Relaxed surfaces of CdHg2SeS2 (Imm2)

Miller indices refer to the conventional cell with roughly a = 4.2 Å, b = 12.6 Å, c = 6.0 Å. A slab's termination, or an adsorbate's site, needn't be the most stable one. Unless it was free, the lattice is the bulk crystal's, which may come from another functional.

A (010) slab (2 Cd, 4 Hg, 4 S and 2 Se atoms), relaxed in r2SCAN+rVV10:
12
Lattice="4.2215 0 0 0 5.9502 0 0 0 25.0507" pbc="T T F"
S 2.111 4.442 7.075
Hg 0 5.55 7.761
Cd 2.111 3.08 9.182
Se 0 1.547 9.493
S 2.111 4.483 11.372
Hg 0 5.894 11.711
Hg 2.111 2.919 13.34
S 0 1.508 13.679
Se 2.111 4.522 15.558
Cd 0 0.105 15.869
Hg 2.111 2.575 17.29
S 0 1.467 17.976

A (130) slab (10 Cd, 20 Hg, 20 S and 10 Se atoms), relaxed in r2SCAN+rVV10:
60
Lattice="5.9502 0 0 0 17.8993 0 0 0 29.3881" pbc="T T F"
Cd 5.92 6.027 8.468
Hg 5.926 11.927 8.46
Hg 5.869 17.854 8.533
Se 4.217 4.267 8.554
Se 1.68 13.679 8.562
S 1.573 1.59 8.673
S 1.623 7.676 8.696
S 4.266 10.295 8.683
S 4.23 16.206 8.709
Cd 0 2.989 10.157
Hg 2.927 5.989 10.177
Hg 5.891 8.936 10.208
Cd 2.985 11.964 10.167
Hg 5.889 14.881 10.25
Hg 2.903 17.851 10.219
Se 4.435 1.503 11.739
S 1.401 4.502 11.657
S 4.431 7.418 11.692
Se 1.441 10.515 11.736
S 4.424 13.389 11.722
S 1.398 16.412 11.728
Cd 3.018 8.942 13.131
Hg 2.906 14.892 13.097
Hg 2.825 3.053 13.195
Hg 5.86 5.9 13.196
Hg 5.838 11.984 13.348
Cd 0.025 17.895 13.252
S 1.419 1.524 14.706
S 4.394 4.439 14.682
Se 1.443 7.485 14.669
S 4.411 10.384 14.697
S 1.436 13.478 14.691
Se 4.418 16.377 14.719
Hg 2.862 11.878 16.04
Cd 3 5.967 16.136
Hg 2.885 0.062 16.192
Hg 5.8 2.91 16.193
Hg 5.882 8.971 16.291
Cd 0.043 14.92 16.257
Se 1.46 4.46 17.649
S 4.376 1.461 17.731
S 4.374 7.45 17.66
S 1.449 10.473 17.666
Se 4.416 13.347 17.652
S 1.456 16.444 17.696
Hg 2.914 8.981 19.138
Cd 2.975 2.973 19.231
Hg 5.878 6.011 19.169
Cd 0.01 11.898 19.221
Hg 2.916 14.926 19.18
Hg 5.902 17.873 19.211
S 4.548 4.373 20.715
S 1.255 7.656 20.679
S 1.291 13.567 20.706
S 4.598 16.186 20.692
Se 1.242 1.696 20.834
Se 4.655 10.183 20.826
Hg 2.894 6.008 20.856
Hg 2.951 11.935 20.928
Cd 2.945 17.835 20.921

A (100) slab (5 Cd, 10 Hg, 10 S and 5 Se atoms), relaxed in r2SCAN+rVV10:
30
Lattice="5.9502 0 0 0 12.6488 0 0 0 22.8231" pbc="T T F"
Se 1.476 6.324 6.941
S 1.432 2.128 7.028
S 1.432 10.521 7.028
Cd 0.332 0 7.626
Hg 0.238 4.201 7.732
Hg 0.238 8.448 7.732
Hg 2.732 2.155 9.182
Cd 2.869 6.324 9.181
Hg 2.732 10.494 9.182
Se 4.319 0 9.306
S 4.282 4.212 9.341
S 4.282 8.437 9.341
Cd 5.903 0 11.412
S 1.39 2.103 11.412
Hg 5.797 4.145 11.412
Se 1.395 6.324 11.412
Hg 5.797 8.504 11.412
S 1.39 10.545 11.412
Se 4.319 0 13.517
S 4.282 4.212 13.482
S 4.282 8.437 13.482
Hg 2.732 2.155 13.641
Cd 2.869 6.324 13.642
Hg 2.732 10.494 13.641
Hg 0.238 4.201 15.091
Hg 0.238 8.448 15.091
Cd 0.332 0 15.197
S 1.432 2.128 15.795
S 1.432 10.521 15.795
Se 1.476 6.324 15.882

A (132) slab (5 Cd, 10 Hg, 10 S and 5 Se atoms), relaxed in r2SCAN+rVV10 with the first 6 atoms held:
30
Lattice="7.301 0 0 -0.0163 10.3291 0 0 0 22.9283" pbc="T T F"
Hg 2.412 3.507 11.403
Hg 0.097 0.064 11.468
S 0.021 2.623 11.464
S 2.448 6.066 11.463
Cd 4.845 6.877 11.525
Se 4.873 9.504 11.47
Se 7.225 2.608 7.035
S 2.385 6.097 7.111
S 4.87 9.55 7.08
Hg 4.511 7.196 7.718
Cd 7.063 0.153 7.804
Hg 2.128 3.717 7.765
Hg 3.74 0.046 9.167
Cd 6.132 3.362 9.306
Hg 1.33 6.898 9.266
S 3.702 2.6 9.375
Se 6.126 6.005 9.393
S 1.319 9.469 9.41
Se 3.726 2.607 13.547
S 6.171 6.032 13.524
S 1.276 9.465 13.541
Hg 6.256 3.471 13.705
Hg 1.325 6.878 13.656
Cd 3.662 10.303 13.715
Hg 6.99 0.241 15.124
Hg 4.629 7.131 15.139
Cd 2.127 3.714 15.232
S 7.294 2.609 15.822
S 4.85 9.518 15.799
Se 2.364 6.172 15.966

A (010) slab (3 Cd, 6 Hg, 6 S and 3 Se atoms), relaxed in r2SCAN+rVV10 with the first 8 atoms held:
18
Lattice="4.2215 0 0 0 5.9502 0 0 0 31.3752" pbc="T T F"
Hg 0 5.859 11.536
Hg 2.111 2.884 13.514
S 0 1.437 13.578
Cd 0 0.036 15.688
Se 2.111 4.421 15.688
S 0 1.437 17.797
Hg 2.111 2.884 17.861
Hg 0 5.859 19.839
S 2.111 4.342 7.079
Hg 0 5.466 7.701
Cd 2.111 3.063 9.253
Se 0 1.501 9.395
S 2.111 4.402 11.441
S 2.111 4.402 19.934
Se 0 1.501 21.98
Cd 2.111 3.063 22.122
Hg 0 5.466 23.674
S 2.111 4.342 24.296
